Relaxed structures from a DFT study of a Si dangling bond (backed by three Si, a model of the Pb1 centre) near the interface of Si4O5N2 on Si(001)

They can include metastable forms and reference structures, such as a clean host or a free molecule. Learned potentials proposed many of the starting structures, and made any amorphous part.

A reaction's end (H7N22O54Si154, charge +1), relaxed in r2SCAN:
237
Lattice="11.5491 0 0 0 11.5491 0 -0.5436 -0.5228 28.8671" pbc="T T T"
O 10.917 7.29 0.196
O 0.397 11.242 0.252
O 3.296 11.294 0.31
Si 10.299 11.408 0.506
Si 9.307 3.845 0.574
O 5.155 6.011 0.583
Si 4.588 7.524 0.643
Si 4.941 11.241 0.622
Si 2.201 3.542 0.655
Si 5.205 3.275 0.834
Si 9.442 7.448 1.034
Si 2.294 7.573 1.044
Si 1.842 11.321 1.113
Si 9.579 1.788 1.81
O 5.591 8.072 1.801
Si 5.471 5.229 2.038
Si 1.789 5.505 2.026
Si 9.541 9.582 1.978
Si 5.485 1.443 2.13
Si 1.826 1.804 2.217
Si 9.362 5.506 2.243
Si 5.538 9.654 2.28
Si 1.818 9.412 2.396
Si 7.585 1.711 3.258
Si 11.357 1.85 3.419
Si 7.376 5.599 3.43
Si 11.398 5.553 3.431
Si 7.606 9.648 3.405
Si 3.648 5.548 3.506
Si 11.335 9.446 3.523
Si 3.69 1.704 3.619
Si 3.699 9.547 3.741
Si 7.493 3.637 4.737
Si 7.493 7.603 4.715
Si 7.584 -0.067 4.825
Si 11.351 7.489 4.819
Si 11.362 11.44 4.79
Si 3.693 3.668 4.909
Si 11.375 3.696 4.863
Si 3.697 7.498 4.879
Si 3.643 11.434 5.049
Si 9.403 7.525 6.144
Si 9.477 -0.112 6.2
Si 1.744 3.675 6.237
Si 5.638 3.659 6.214
Si 9.411 3.692 6.166
Si 1.733 7.526 6.19
Si 5.636 7.547 6.192
Si 5.657 11.422 6.224
Si 1.67 11.426 6.255
Si 9.416 5.621 7.545
Si 1.707 9.468 7.538
Si 9.443 9.472 7.515
Si 1.723 1.774 7.613
Si 5.623 1.76 7.598
Si 9.453 1.788 7.576
Si 1.744 5.62 7.58
Si 5.646 5.615 7.553
Si 5.615 9.477 7.555
Si 3.677 1.75 8.924
Si 7.534 1.756 8.947
Si 3.696 5.628 8.918
Si 11.353 5.626 8.928
Si 3.647 9.493 8.873
Si 7.536 9.485 8.913
Si 11.356 9.48 8.907
Si 11.365 1.775 8.961
Si 7.53 5.623 8.951
Si -0.175 -0.165 10.314
Si 3.659 -0.171 10.286
Si 7.523 -0.163 10.323
Si -0.175 3.692 10.297
Si 3.684 3.674 10.264
Si 7.521 3.678 10.28
Si -0.174 7.582 10.274
Si 3.661 7.593 10.255
Si 7.53 7.578 10.282
Si 9.437 3.643 11.62
Si 1.771 3.658 11.638
Si 5.596 3.685 11.633
Si 9.462 7.604 11.63
Si 5.582 7.659 11.612
Si 1.764 -0.172 11.689
Si 5.564 -0.161 11.665
Si 9.455 -0.156 11.684
Si 1.748 7.558 11.656
Si 9.48 5.613 12.845
Si 5.536 5.695 12.852
Si 5.563 1.758 13.02
Si 1.756 5.587 12.965
Si 1.747 1.755 13.062
Si 9.443 1.76 13.058
Si 1.805 9.462 13.08
Si 5.616 9.523 13.113
Si 9.449 9.493 13.076
Si 7.515 5.776 14.045
Si -0.213 5.44 14.251
Si 3.693 5.674 14.314
Si -0.183 1.71 14.442
Si 7.481 1.728 14.384
Si 3.674 1.814 14.44
Si -0.151 9.421 14.398
Si 3.713 9.461 14.53
Si 7.557 9.625 14.516
Si 7.329 3.861 15.292
Si -0.123 7.367 15.528
Si 7.528 7.55 15.594
Si -0.182 -0.237 15.809
Si 3.739 -0.099 15.82
Si -0.262 3.614 15.837
Si 3.612 3.808 15.753
Si 3.732 7.477 15.877
Si 7.623 -0.013 16.058
Si 9.071 3.861 16.752
Si 5.623 4.447 16.806
Si 9.488 7.087 16.773
Si 5.776 6.8 16.95
Si 1.683 6.882 16.932
Si 1.749 0.178 17.025
H 1.731 1.678 17.045
Si 1.701 4.377 17.067
Si 5.585 -0.04 17.314
N 9.293 5.431 17.417
Si 9.682 -0.037 17.474
O 8.31 2.763 17.788
O 1.365 7.837 18.243
O 5.366 10.114 18.219
N 5.657 1.345 18.437
O 6.045 3.957 18.355
N 9.775 7.639 18.416
O 10.248 1.121 18.53
O 6.274 6.977 18.513
O 9.475 10.244 18.472
Si 6.907 2.603 18.611
O 1.973 3.726 18.561
Si 9.704 6.013 18.948
Si 1.847 -0.048 19.359
Si 9.384 8.94 19.42
O 11.128 5.449 19.482
N 3.561 -0.099 19.624
O 3.413 8.67 19.571
Si 4.426 9.942 19.556
Si 1.806 8.377 19.692
Si 4.543 1.323 19.793
Si 7.133 7.066 19.883
Si 10.872 1.33 20.029
N 1.049 1.493 19.957
Si 1.924 3.046 20.034
N 7.797 8.667 20.016
O 7.409 2.323 20.119
N 8.486 5.933 20.127
N 1.185 9.995 20.06
N 3.487 2.533 20.572
O 1.354 7.111 20.7
O 7.56 -0.301 20.814
Si 0.452 5.707 20.829
O 10.363 9.03 20.773
O 5.407 9.706 20.823
O 10.605 0.007 20.918
O 10.151 2.51 20.889
H 6.152 6.837 20.946
O 1.327 4.299 20.992
Si 7.011 9.747 21.066
Si 7.048 1.186 21.238
Si -0.11 10.201 21.169
N 5.368 1.161 21.352
Si 9.012 5.645 21.724
H 2.897 0.539 22.096
Si 3.881 1.626 22.07
N 10.75 5.876 22.054
Si 9.251 2.673 22.248
O 8.624 4.157 22.218
O 8.002 1.65 22.462
O 8.114 6.688 22.582
O 7.312 9.269 22.605
O 0.518 10.366 22.68
Si 7.223 7.814 23.304
O 5.64 7.409 23.359
O 3.946 2.07 23.644
O 10.177 2.458 23.554
H 1.294 4.678 23.723
Si 10.953 6.063 23.747
Si 1.008 10.926 24.142
N 0.867 5.382 24.311
O 10.8 7.618 24.282
O 3.226 8.069 24.31
O 2.51 -0.047 24.369
H 7.101 4.336 24.381
O 9.625 5.454 24.465
O 0.041 0.561 24.64
Si 4.713 7.501 24.677
Si 3.58 1.067 24.908
Si 10.469 1.681 24.93
N 7.826 7.75 24.913
N 0.881 9.507 25.119
N 7.11 4.951 25.183
Si 8.378 6.088 25.294
Si 10.921 8.81 25.326
O 4.901 0.283 25.42
O 4.6 6.029 25.389
Si 2.207 8.502 25.503
O 9.773 9.902 25.464
O 9.194 0.923 25.587
N 5.366 8.622 25.807
Si 1.367 5.537 25.95
O 10.966 2.791 25.986
Si 7.044 8.838 26.02
N 7.256 10.56 26.011
O 3.023 1.977 26.125
Si 5.737 5.145 26.179
O 1.736 7.098 26.17
Si 8.869 11.037 26.25
O 2.5 4.5 26.43
O 2.946 9.365 26.635
Si 5.912 -0.078 26.651
N 5.107 3.674 26.805
N 8.897 6.237 26.914
O 10.931 8.04 26.901
Si 3.415 3.291 27.028
N 0.013 5.259 26.993
Si 4.444 9.095 27.165
O 6.485 1.29 27.305
Si -0.393 3.606 27.354
O 6.321 6.042 27.417
Si 10.447 6.419 27.496
O 7.448 8.408 27.545
H -0.192 8.568 27.602
O 9.225 11.009 27.832
Si 6.09 2.749 27.936
N 5.085 10.529 27.871
Si 7.63 6.832 27.951
O 0.732 2.825 28.186
O 4.351 7.864 28.19
O 7.464 3.432 28.447
O 9.913 3.683 28.351
H 1.239 7.288 28.543
N 3.198 2.975 28.734

A reaction's end (H7N22O54Si154, charge +1), relaxed in r2SCAN:
237
Lattice="11.5491 0 0 0 11.5491 0 -0.5436 -0.5228 28.8671" pbc="T T T"
O 10.954 7.334 0.133
O 0.403 11.326 0.289
O 3.305 11.308 0.318
Si 10.302 11.422 0.491
Si 2.208 3.516 0.622
Si 9.309 3.846 0.56
O 5.132 6.017 0.575
Si 4.629 7.54 0.633
Si 4.953 11.261 0.618
Si 5.209 3.281 0.816
Si 9.5 7.463 0.988
Si 1.849 11.367 1.103
Si 2.38 7.548 1.313
Si 9.565 1.794 1.801
O 5.626 8.095 1.778
Si 5.475 5.231 2.029
Si 1.74 5.448 2.035
Si 9.555 9.589 1.953
Si 5.492 1.462 2.129
Si 1.834 1.827 2.236
Si 9.375 5.528 2.208
Si 5.563 9.679 2.272
Si 1.805 9.488 2.446
Si 7.59 1.726 3.258
Si 11.344 1.864 3.41
Si 7.391 5.62 3.408
Si 7.629 9.662 3.397
Si 3.652 5.582 3.493
Si 11.367 5.559 3.451
Si 11.308 9.465 3.539
Si 3.703 1.732 3.623
Si 3.73 9.571 3.747
Si 7.495 3.66 4.724
Si 7.498 7.617 4.705
Si 7.588 -0.053 4.821
Si 11.359 -0.086 4.796
Si 11.35 7.504 4.827
Si 3.685 3.694 4.91
Si 11.368 3.698 4.871
Si 3.699 7.522 4.886
Si 3.649 -0.088 5.054
Si 9.4 7.537 6.146
Si 5.664 -0.113 6.224
Si 9.474 -0.095 6.204
Si 1.739 3.691 6.24
Si 5.64 3.688 6.205
Si 9.403 3.706 6.169
Si 1.732 7.541 6.194
Si 5.646 7.562 6.191
Si 1.671 -0.108 6.255
Si 9.415 5.634 7.547
Si 1.708 9.483 7.54
Si 9.442 9.486 7.516
Si 1.725 1.787 7.614
Si 5.621 1.782 7.589
Si 9.449 1.803 7.579
Si 1.743 5.635 7.583
Si 5.647 5.633 7.556
Si 5.616 9.491 7.555
Si 3.679 1.763 8.923
Si 7.529 1.771 8.947
Si 3.697 5.641 8.919
Si 11.351 5.639 8.93
Si 3.648 9.504 8.874
Si 7.535 9.498 8.914
Si 11.355 9.493 8.907
Si 11.363 1.789 8.96
Si 7.53 5.637 8.955
Si -0.176 -0.152 10.314
Si 3.658 -0.158 10.286
Si 7.519 -0.15 10.322
Si -0.175 3.704 10.298
Si 3.683 3.686 10.264
Si 7.518 3.691 10.282
Si -0.175 7.595 10.276
Si 3.659 7.605 10.257
Si 7.529 7.591 10.284
Si 1.77 3.668 11.64
Si 5.595 3.694 11.635
Si 9.435 3.653 11.621
Si 9.461 7.615 11.631
Si 5.581 7.669 11.613
Si 1.762 -0.162 11.689
Si 5.562 -0.152 11.666
Si 9.453 -0.145 11.683
Si 1.746 7.568 11.657
Si 9.478 5.623 12.845
Si 5.534 5.705 12.852
Si 5.56 1.767 13.021
Si 1.754 5.596 12.966
Si 1.745 1.764 13.062
Si 9.441 1.769 13.058
Si 1.803 9.471 13.081
Si 5.613 9.532 13.114
Si 9.446 9.503 13.076
Si 7.513 5.784 14.046
Si -0.216 5.445 14.251
Si 3.691 5.682 14.314
Si -0.186 1.716 14.443
Si 7.478 1.732 14.384
Si 3.672 1.82 14.442
Si -0.154 9.427 14.399
Si 3.711 9.467 14.531
Si 7.554 9.633 14.517
Si 7.325 3.866 15.288
Si -0.129 7.372 15.529
Si 7.524 7.557 15.595
Si -0.185 -0.232 15.81
Si 3.734 -0.094 15.822
Si -0.266 3.62 15.838
Si 3.609 3.815 15.751
Si 3.73 7.482 15.878
Si 7.62 -0.008 16.059
Si 9.064 3.864 16.75
Si 5.621 4.451 16.805
Si 9.483 7.091 16.776
Si 1.679 6.887 16.932
Si 1.745 0.18 17.029
H 1.727 1.679 17.041
Si 5.775 6.805 16.953
Si 1.7 4.379 17.068
Si 5.58 -0.038 17.316
N 9.281 5.434 17.412
Si 9.679 -0.036 17.477
O 8.303 2.764 17.782
O 1.361 7.85 18.233
O 5.362 10.114 18.216
N 5.651 1.347 18.435
O 6.041 3.958 18.352
N 9.768 7.638 18.417
O 10.244 1.123 18.528
O 6.274 6.977 18.513
O 9.467 10.24 18.464
Si 6.901 2.604 18.611
O 1.979 3.716 18.553
Si 9.696 6.01 18.947
Si 1.843 -0.05 19.365
Si 9.381 8.94 19.423
O 11.127 5.441 19.457
N 3.558 -0.101 19.621
O 3.41 8.669 19.566
Si 4.424 9.941 19.557
Si 1.801 8.379 19.69
Si 4.54 1.322 19.796
Si 7.131 7.062 19.888
Si 10.866 1.329 20.032
N 1.044 1.492 19.955
Si 1.922 3.042 20.032
N 7.794 8.664 20.018
O 7.404 2.322 20.116
N 8.481 5.924 20.127
N 1.181 9.995 20.06
N 3.484 2.529 20.574
O 1.351 7.105 20.683
O 7.557 -0.303 20.813
Si 0.443 5.702 20.81
O 10.364 9.031 20.767
O 5.406 9.704 20.82
O 10.597 0.003 20.91
O 10.143 2.511 20.886
H 6.145 6.834 20.945
O 1.328 4.302 20.977
Si 7.011 9.744 21.071
Si 7.047 1.185 21.239
Si -0.113 10.202 21.178
N 5.367 1.159 21.351
Si 9.012 5.642 21.728
N 10.75 5.869 22.029
H 2.896 0.531 22.095
Si 3.878 1.617 22.073
O 8.628 4.157 22.239
Si 9.255 2.671 22.256
O 8 1.651 22.46
O 8.103 6.682 22.58
O 7.314 9.268 22.608
O 0.525 10.385 22.674
Si 7.228 7.815 23.316
O 5.638 7.425 23.372
O 10.187 2.439 23.549
O 3.949 2.053 23.648
H 1.421 4.968 23.683
Si 10.958 6.186 23.707
O 10.756 7.776 24.027
Si 1.004 10.897 24.158
H 7.072 4.381 24.337
N 0.876 5.531 24.324
O 3.212 8.059 24.349
O 2.513 -0.068 24.372
O 9.675 5.545 24.488
O 0.057 0.554 24.655
Si 4.706 7.505 24.688
Si 3.579 1.044 24.907
Si 10.484 1.675 24.933
N 7.828 7.751 24.926
N 0.87 9.476 25.112
N 7.116 4.952 25.171
Si 8.386 6.091 25.308
Si 10.888 8.764 25.307
O 4.91 0.275 25.425
O 4.604 6.024 25.381
O 9.781 9.925 25.428
Si 2.19 8.511 25.543
O 9.201 0.936 25.597
N 5.369 8.62 25.824
O 10.983 2.805 25.969
Si 1.365 5.571 25.973
Si 7.053 8.835 26.035
N 7.268 10.556 26.024
O 3.03 1.959 26.129
Si 5.742 5.148 26.169
Si 8.895 11.029 26.233
O 1.844 7.098 26.308
O 2.49 4.487 26.398
Si 5.933 -0.075 26.648
O 2.948 9.43 26.626
O 10.886 7.899 26.677
N 5.107 3.674 26.791
N 8.86 6.153 26.943
Si 3.413 3.291 26.999
N 0.022 5.267 27.015
Si 4.434 9.127 27.152
O 6.494 1.296 27.306
Si -0.389 3.621 27.337
O 6.287 6.042 27.43
Si 10.447 6.508 27.394
O 7.443 8.386 27.558
O 9.229 11.02 27.828
Si 6.093 2.757 27.919
Si 7.628 6.802 27.949
N 5.099 10.54 27.88
O 0.734 2.819 28.172
O 4.26 7.896 28.186
O 9.919 3.624 28.342
H 1.505 7.372 28.314
O 7.452 3.45 28.456
N 3.203 2.982 28.719
H 0.943 7.713 28.755

A reaction's end (H7N22O54Si154, charge +1), relaxed in HSE06:
237
Lattice="11.5491 0 0 0 11.5491 0 -0.5436 -0.5228 28.8671" pbc="T T T"
O 10.86 7.319 0.086
O 0.394 11.325 0.323
O 3.301 11.306 0.34
H 0.161 7.603 0.477
Si 10.303 11.427 0.504
Si 9.302 3.826 0.559
O 5.152 6.024 0.61
Si 4.943 11.251 0.628
Si 2.208 3.555 0.663
Si 4.616 7.54 0.658
Si 5.191 3.287 0.826
Si 9.323 7.462 1.056
Si 2.344 7.58 1.144
Si 1.849 11.351 1.134
Si 9.57 1.789 1.826
O 5.599 8.086 1.824
Si 9.548 9.601 1.985
Si 5.484 1.459 2.133
Si 5.471 5.229 2.054
Si 1.816 5.494 2.079
Si 1.846 1.827 2.242
Si 9.387 5.494 2.232
Si 5.542 9.672 2.295
Si 1.827 9.449 2.436
Si 7.583 1.719 3.266
Si 11.361 1.861 3.42
Si 7.393 5.602 3.431
Si 7.611 9.655 3.419
Si 3.671 5.554 3.547
Si 11.407 5.56 3.454
Si 11.334 9.449 3.544
Si 3.706 1.721 3.64
Si 3.714 9.565 3.77
Si 7.503 3.642 4.745
Si 7.503 7.606 4.722
Si 7.59 -0.056 4.835
Si 11.356 7.495 4.839
Si 11.362 11.454 4.796
Si 3.71 3.673 4.938
Si 11.376 3.697 4.876
Si 3.707 7.511 4.9
Si 3.654 11.453 5.07
Si 9.481 -0.103 6.208
Si 1.749 3.683 6.247
Si 5.654 3.669 6.232
Si 9.414 3.698 6.178
Si 1.74 7.532 6.205
Si 9.406 7.53 6.156
Si 5.649 7.554 6.205
Si 5.668 11.43 6.238
Si 1.672 11.433 6.26
Si 1.712 9.477 7.545
Si 9.447 9.481 7.521
Si 1.725 1.779 7.62
Si 5.635 1.767 7.61
Si 9.458 1.794 7.586
Si 1.748 5.626 7.59
Si 5.655 5.624 7.566
Si 9.421 5.626 7.555
Si 5.625 9.484 7.564
Si 3.682 1.754 8.926
Si 3.702 5.634 8.924
Si 11.357 5.632 8.935
Si 3.653 9.499 8.877
Si 7.544 9.492 8.921
Si 11.361 9.488 8.912
Si 7.543 1.759 8.959
Si 11.369 1.78 8.969
Si 7.537 5.63 8.962
Si -0.171 -0.16 10.319
Si 3.663 -0.166 10.289
Si 7.529 -0.159 10.331
Si -0.17 3.698 10.301
Si 3.688 3.678 10.265
Si 7.527 3.683 10.285
Si -0.17 7.589 10.278
Si 3.663 7.599 10.258
Si 7.536 7.585 10.288
Si 9.442 3.647 11.623
Si 1.776 3.662 11.639
Si 5.601 3.685 11.632
Si 9.467 7.612 11.634
Si 5.585 7.665 11.612
Si 1.767 -0.168 11.691
Si 5.568 -0.158 11.666
Si 9.461 -0.152 11.69
Si 1.751 7.564 11.657
Si 9.486 5.618 12.842
Si 5.539 5.697 12.842
Si 5.566 1.761 13.018
Si 1.759 5.592 12.962
Si 1.75 1.76 13.06
Si 9.447 1.765 13.059
Si 1.806 9.465 13.082
Si 5.618 9.526 13.114
Si 9.451 9.498 13.08
Si 7.516 5.779 14.033
Si -0.209 5.444 14.248
Si 3.699 5.675 14.304
Si -0.18 1.717 14.44
Si 7.483 1.727 14.38
Si 3.677 1.815 14.436
Si -0.149 9.424 14.401
Si 3.715 9.461 14.527
Si 7.557 9.63 14.517
Si 7.33 3.864 15.278
Si -0.122 7.366 15.528
Si 7.529 7.546 15.581
Si 3.614 3.812 15.74
Si -0.183 -0.228 15.805
Si 3.735 -0.097 15.814
Si -0.263 3.622 15.831
Si 3.74 7.47 15.864
Si 7.619 -0.009 16.056
Si 9.065 3.863 16.744
Si 5.625 4.448 16.79
Si 9.483 7.079 16.766
Si 5.783 6.798 16.942
Si 1.693 6.876 16.919
Si 1.748 0.195 17.016
H 1.731 1.694 17.011
Si 1.706 4.375 17.056
Si 5.574 -0.034 17.314
N 9.285 5.429 17.412
Si 9.68 -0.033 17.47
O 8.295 2.759 17.765
O 1.392 7.834 18.226
O 5.355 10.122 18.212
O 6.037 3.951 18.334
N 5.645 1.349 18.428
N 9.756 7.638 18.403
O 9.47 10.237 18.446
O 10.24 1.116 18.532
O 1.978 3.718 18.544
O 6.283 6.98 18.5
Si 6.897 2.6 18.598
Si 9.692 6.016 18.943
Si 1.844 -0.044 19.351
Si 9.384 8.944 19.408
O 11.12 5.454 19.46
N 3.557 -0.094 19.615
O 3.417 8.676 19.573
Si 4.423 9.95 19.554
Si 1.812 8.377 19.68
Si 4.537 1.328 19.788
N 1.044 1.495 19.942
Si 7.135 7.077 19.875
Si 10.87 1.322 20.03
Si 1.92 3.046 20.02
N 7.799 8.676 20.01
N 1.189 9.995 20.039
O 7.403 2.317 20.1
N 8.479 5.939 20.125
N 3.478 2.53 20.568
O 1.351 7.109 20.676
O 10.375 9.032 20.744
O 7.555 -0.297 20.828
Si 0.443 5.71 20.805
O 5.41 9.715 20.812
O 10.616 -0.005 20.908
O 10.147 2.49 20.901
H 6.147 6.855 20.934
O 1.321 4.306 20.963
Si 7.011 9.749 21.065
Si 7.041 1.193 21.23
Si -0.097 10.194 21.163
N 5.363 1.171 21.339
Si 9.01 5.647 21.721
N 10.745 5.877 22.024
H 2.897 0.529 22.087
Si 3.875 1.619 22.065
O 8.641 4.16 22.227
Si 9.25 2.669 22.258
O 7.984 1.667 22.454
O 8.091 6.67 22.587
O 7.306 9.258 22.598
O 0.543 10.364 22.66
Si 7.211 7.81 23.304
O 5.625 7.424 23.369
O 3.95 2.049 23.641
O 10.159 2.443 23.57
H 1.322 4.832 23.684
Si 10.957 6.178 23.7
O 10.782 7.766 24.039
Si 1.008 10.892 24.141
H 7.055 4.369 24.327
N 0.857 5.483 24.303
O 3.213 8.073 24.349
O 2.507 -0.056 24.364
O 9.665 5.562 24.492
O 0.041 0.54 24.616
Si 4.698 7.509 24.688
Si 3.579 1.047 24.903
Si 10.48 1.656 24.933
N 7.809 7.75 24.917
N 0.875 9.485 25.115
N 7.097 4.947 25.154
Si 8.354 6.093 25.281
Si 10.898 8.772 25.302
O 4.901 0.268 25.425
O 4.598 6.026 25.376
O 9.772 9.91 25.442
Si 2.185 8.498 25.547
O 9.206 0.917 25.609
N 5.362 8.619 25.826
Si 1.361 5.551 25.946
O 11.002 2.757 25.988
Si 7.04 8.839 26.027
N 7.262 10.555 26.036
O 3.034 1.96 26.125
Si 5.725 5.136 26.158
O 1.797 7.079 26.243
Si 8.891 11.018 26.249
O 2.475 4.473 26.395
Si 5.914 -0.081 26.655
O 10.87 7.898 26.673
O 2.942 9.378 26.657
N 5.097 3.672 26.795
N 8.834 6.145 26.929
Si 3.403 3.286 27.009
N -0.001 5.241 26.982
Si 4.436 9.107 27.172
O 6.468 1.294 27.309
Si -0.398 3.595 27.344
Si 10.431 6.474 27.269
O 6.283 6.022 27.419
O 7.444 8.378 27.545
O 9.227 11.005 27.842
Si 6.072 2.75 27.929
Si 7.601 6.801 27.921
N 5.087 10.534 27.885
O 0.715 2.85 28.224
O 4.349 7.89 28.219
O 9.886 3.625 28.317
O 7.433 3.426 28.48
N 3.191 2.994 28.726
H 1.166 7.259 28.673

A reaction's end (H7N22O54Si154, charge +1), relaxed in HSE06:
237
Lattice="11.5491 0 0 0 11.5491 0 -0.5436 -0.5228 28.8671" pbc="T T T"
O 10.957 7.32 0.129
O 0.397 11.325 0.316
O 3.3 11.299 0.339
Si 10.3 11.418 0.515
Si 2.208 3.519 0.634
Si 9.31 3.829 0.565
O 5.131 6.02 0.6
Si 4.946 11.254 0.628
Si 4.633 7.541 0.66
Si 5.192 3.284 0.823
Si 9.507 7.455 0.984
Si 1.846 11.365 1.121
Si 2.388 7.543 1.359
Si 9.57 1.788 1.822
O 5.628 8.096 1.801
Si 5.471 5.228 2.047
Si 9.56 9.579 1.966
Si 5.487 1.462 2.134
Si 1.751 5.437 2.067
Si 1.84 1.827 2.249
Si 9.382 5.52 2.209
Si 5.562 9.68 2.288
Si 1.803 9.492 2.47
Si 7.588 1.722 3.265
Si 11.35 1.861 3.424
Si 7.398 5.612 3.415
Si 7.632 9.657 3.406
Si 3.657 5.573 3.517
Si 11.368 5.552 3.464
Si 3.707 1.727 3.636
Si 11.306 9.459 3.557
Si 3.731 9.57 3.763
Si 7.499 3.653 4.732
Si 7.502 7.611 4.711
Si 7.591 -0.057 4.827
Si 11.352 7.496 4.838
Si 11.362 11.46 4.806
Si 3.693 3.687 4.926
Si 11.371 3.694 4.884
Si 3.702 7.519 4.898
Si 3.654 -0.089 5.069
Si 9.476 -0.098 6.211
Si 1.743 3.687 6.25
Si 5.648 3.682 6.216
Si 9.405 3.7 6.176
Si 1.734 7.536 6.202
Si 9.401 7.532 6.153
Si 5.651 7.558 6.197
Si 5.671 11.432 6.232
Si 1.673 -0.113 6.263
Si 1.711 9.479 7.545
Si 9.445 9.482 7.519
Si 1.728 1.782 7.621
Si 5.628 1.776 7.598
Si 9.452 1.798 7.586
Si 1.747 5.63 7.59
Si 5.651 5.629 7.561
Si 9.417 5.629 7.552
Si 5.621 9.487 7.559
Si 3.683 1.758 8.926
Si 3.701 5.637 8.923
Si 11.354 5.636 8.933
Si 3.652 9.501 8.876
Si 7.54 9.494 8.918
Si 11.358 9.49 8.91
Si 7.535 1.765 8.953
Si 11.367 1.784 8.965
Si 7.534 5.634 8.959
Si -0.173 -0.157 10.316
Si 3.662 -0.163 10.287
Si 7.524 -0.155 10.325
Si -0.171 3.701 10.299
Si 3.688 3.682 10.264
Si 7.523 3.687 10.283
Si -0.172 7.592 10.276
Si 3.662 7.602 10.257
Si 7.533 7.588 10.286
Si 9.44 3.65 11.619
Si 1.774 3.665 11.638
Si 5.599 3.689 11.632
Si 9.465 7.614 11.631
Si 5.584 7.667 11.611
Si 1.766 -0.166 11.689
Si 5.566 -0.157 11.666
Si 9.457 -0.149 11.685
Si 1.749 7.566 11.655
Si 9.485 5.621 12.84
Si 5.537 5.7 12.842
Si 5.565 1.763 13.017
Si 1.758 5.594 12.962
Si 1.748 1.762 13.059
Si 9.445 1.767 13.055
Si 1.805 9.467 13.08
Si 5.617 9.527 13.113
Si 9.449 9.5 13.076
Si 7.516 5.781 14.032
Si -0.211 5.445 14.246
Si 3.698 5.677 14.304
Si -0.182 1.717 14.438
Si 7.482 1.728 14.378
Si 3.676 1.817 14.434
Si -0.151 9.425 14.398
Si 3.713 9.461 14.527
Si 7.556 9.631 14.515
Si 7.33 3.866 15.276
Si -0.124 7.368 15.527
Si 7.529 7.548 15.581
Si 3.613 3.813 15.739
Si -0.184 -0.228 15.803
Si 3.732 -0.096 15.812
Si -0.264 3.623 15.829
Si 3.74 7.472 15.866
Si 7.618 -0.008 16.055
Si 9.064 3.864 16.743
Si 5.625 4.448 16.789
Si 9.482 7.079 16.767
Si 5.785 6.798 16.944
Si 1.691 6.878 16.918
Si 1.745 0.194 17.015
H 1.728 1.694 17.007
Si 1.705 4.375 17.055
Si 5.573 -0.034 17.311
N 9.286 5.429 17.413
Si 9.678 -0.035 17.47
O 8.295 2.757 17.76
O 1.389 7.836 18.224
O 5.356 10.122 18.209
O 6.038 3.95 18.331
N 5.643 1.35 18.423
N 9.754 7.638 18.403
O 9.465 10.236 18.444
O 10.24 1.115 18.529
O 1.978 3.716 18.541
O 6.289 6.978 18.5
Si 6.897 2.598 18.594
Si 9.692 6.016 18.945
Si 1.844 -0.044 19.351
Si 9.381 8.944 19.41
O 11.121 5.456 19.46
N 3.557 -0.094 19.609
O 3.417 8.676 19.566
Si 4.424 9.95 19.551
Si 1.813 8.378 19.678
Si 4.536 1.328 19.785
N 1.044 1.495 19.939
Si 7.137 7.073 19.879
Si 10.869 1.321 20.028
Si 1.919 3.047 20.02
N 7.798 8.674 20.013
N 1.19 9.995 20.04
O 7.403 2.311 20.095
N 8.483 5.937 20.129
N 3.477 2.528 20.567
O 1.355 7.11 20.675
O 10.375 9.032 20.741
O 7.554 -0.302 20.831
Si 0.444 5.712 20.806
O 5.408 9.714 20.811
O 10.616 -0.006 20.903
O 10.146 2.489 20.897
H 6.145 6.849 20.934
O 1.325 4.309 20.96
Si 7.009 9.745 21.071
Si 7.041 1.19 21.228
Si -0.097 10.193 21.163
N 5.362 1.168 21.334
Si 9.016 5.649 21.728
N 10.753 5.883 22.028
H 2.895 0.521 22.083
Si 3.873 1.612 22.062
O 8.648 4.158 22.226
Si 9.252 2.666 22.258
O 7.98 1.669 22.451
O 8.091 6.673 22.583
O 7.3 9.254 22.603
O 0.541 10.365 22.66
Si 7.214 7.806 23.314
O 5.627 7.419 23.378
O 3.953 2.038 23.639
O 10.161 2.422 23.564
H 1.431 5.001 23.674
Si 10.952 6.188 23.71
O 10.747 7.773 24.042
Si 1.004 10.882 24.146
N 0.865 5.525 24.327
O 2.503 -0.063 24.366
H 7.072 4.37 24.35
O 3.21 8.042 24.361
O 9.666 5.547 24.48
O 0.039 0.528 24.632
Si 4.704 7.495 24.7
Si 3.578 1.039 24.901
Si 10.479 1.651 24.938
N 7.811 7.746 24.926
N 0.872 9.464 25.107
N 7.117 4.947 25.177
Si 8.38 6.093 25.303
Si 10.891 8.755 25.322
O 4.898 0.258 25.428
O 4.614 6.016 25.391
O 9.776 9.903 25.469
O 9.206 0.912 25.618
Si 2.186 8.491 25.55
N 5.36 8.61 25.838
O 10.997 2.767 25.978
Si 1.357 5.558 25.973
Si 7.044 8.828 26.042
N 7.262 10.548 26.042
O 3.042 1.961 26.121
Si 5.75 5.142 26.179
O 1.84 7.08 26.312
Si 8.891 11.014 26.262
O 2.484 4.478 26.397
O 2.94 9.407 26.636
Si 5.917 -0.086 26.654
O 10.906 7.883 26.685
N 5.107 3.674 26.803
N 8.863 6.158 26.934
Si 3.413 3.289 26.999
N 0.011 5.246 27.008
Si 4.425 9.115 27.166
O 6.465 1.287 27.314
Si -0.398 3.601 27.338
O 6.298 6.028 27.443
Si 10.448 6.495 27.39
O 7.439 8.376 27.56
Si 6.079 2.746 27.931
Si 7.636 6.797 27.946
N 5.086 10.53 27.889
O 9.219 11.012 27.856
O 0.715 2.823 28.203
O 4.25 7.897 28.215
O 9.894 3.601 28.32
H 1.527 7.33 28.393
O 7.436 3.417 28.49
N 3.194 2.986 28.719
H 0.904 7.613 28.795
